Relaxed structures: Pm-3m BaSnO3(110) on Amm2 KNbO3(010)

1 cell of BaSnO3(110) on 1 of KNbO3(010), with [001] along [100]; the film is strained by −2.2% and −3.8% in the plane and +2.1% along its normal. The learned potential PET-MAD placed the film on the substrate, for up to three pairs of terminations. DFT then relaxed up to 6 Å on each side of the interface, with the rest of the substrate held and the rest of the film rigid, and the same atoms of each slab alone.

The interface (7 Ba, 7 K, 7 Nb, 42 O and 7 Sn atoms), relaxed in r2SCAN+rVV10:
70
Lattice="3.9654 0 0 0 5.7014 0 0 0 53.76" pbc="T T F"
O 1.984 1.568 6.756
K 0.002 0.03 7.721
O 0 3.104 8.012
Nb 1.982 2.7 8.111
O 1.983 4.515 9.341
O 1.982 1.567 9.544
O 3.964 0.091 10.882
K 0.003 2.858 10.906
Nb 1.997 5.601 10.858
O 1.983 1.504 12.299
O 1.983 4.355 12.274
Nb 1.983 2.756 13.707
O 0 2.938 13.707
K 0 5.684 13.707
O 1.983 1.504 15.115
O 1.983 4.355 15.141
O 0 0.087 16.549
K 0 2.833 16.549
Nb 1.983 5.606 16.549
O 1.983 1.504 17.982
O 1.983 4.355 17.957
Nb 1.983 2.756 19.39
O 0 2.938 19.39
K 0 5.684 19.39
O 1.982 1.49 20.796
O 1.982 4.35 20.82
O 3.965 0.053 22.23
K 3.964 2.823 22.219
Nb 1.98 5.616 22.233
O 1.982 1.466 23.644
O 1.982 4.314 23.636
Nb 1.988 2.788 25.046
O 3.965 2.86 25.054
K 3.965 5.666 25.081
O 1.982 1.467 26.475
O 1.982 4.196 26.488
Sn 1.982 5.667 27.926
Ba 0 2.832 27.983
O 3.965 5.697 27.964
O 1.982 1.398 29.422
O 1.982 4.25 29.431
O 0 2.821 30.915
Sn 1.982 2.819 30.915
Ba 3.965 5.673 30.908
O 1.982 1.394 32.396
O 1.982 4.245 32.396
Ba 3.965 2.819 33.884
Sn 1.982 5.67 33.884
O 3.965 5.67 33.884
O 1.982 1.394 35.371
O 1.982 4.245 35.371
Sn 1.982 2.819 36.859
O 3.965 2.819 36.859
Ba 3.965 5.67 36.859
O 1.982 1.394 38.347
O 1.982 4.245 38.347
Ba 3.965 2.819 39.835
Sn 1.982 5.67 39.835
O 3.965 5.67 39.835
O 1.982 1.394 41.322
O 1.982 4.245 41.322
O 0 2.812 42.81
Sn 1.982 2.818 42.821
Ba 3.964 5.692 42.766
O 1.982 4.351 44.159
O 1.981 1.468 44.406
Sn 1.983 5.603 45.734
O 3.965 0.316 45.962
Ba 3.965 2.936 45.959
O 1.982 4.117 46.994

The strained slab of Pm-3m BaSnO3(110) alone (7 Ba, 21 O and 7 Sn atoms), relaxed in r2SCAN+rVV10:
35
Lattice="3.9654 0 0 0 5.7014 0 0 0 33.6" pbc="T T F"
O 1.981 4.117 6.667
O 3.964 0.281 7.732
Ba 3.964 2.912 7.681
Sn 1.981 5.585 7.934
O 1.981 1.447 9.258
O 1.981 4.326 9.502
Sn 1.981 2.798 10.836
O 3.964 2.795 10.861
Ba 3.964 5.674 10.884
O 1.981 1.376 12.336
O 1.981 4.227 12.336
Ba 3.964 2.801 13.824
Sn 1.981 5.652 13.824
O 3.964 5.652 13.824
O 1.981 1.376 15.312
O 1.981 4.227 15.312
Sn 1.981 2.801 16.799
O 3.964 2.801 16.799
Ba 3.964 5.652 16.799
O 1.981 1.376 18.287
O 1.981 4.227 18.287
Ba 3.964 2.801 19.775
Sn 1.981 5.652 19.775
O 3.964 5.652 19.775
O 1.981 1.376 21.262
O 1.981 4.227 21.262
Ba 3.963 5.675 22.706
Sn 1.981 2.8 22.761
O 3.964 2.795 22.75
O 1.981 4.333 24.099
O 1.98 1.451 24.346
Sn 1.982 5.585 25.674
O 3.964 0.298 25.902
Ba 3.964 2.918 25.899
O 1.98 4.1 26.934
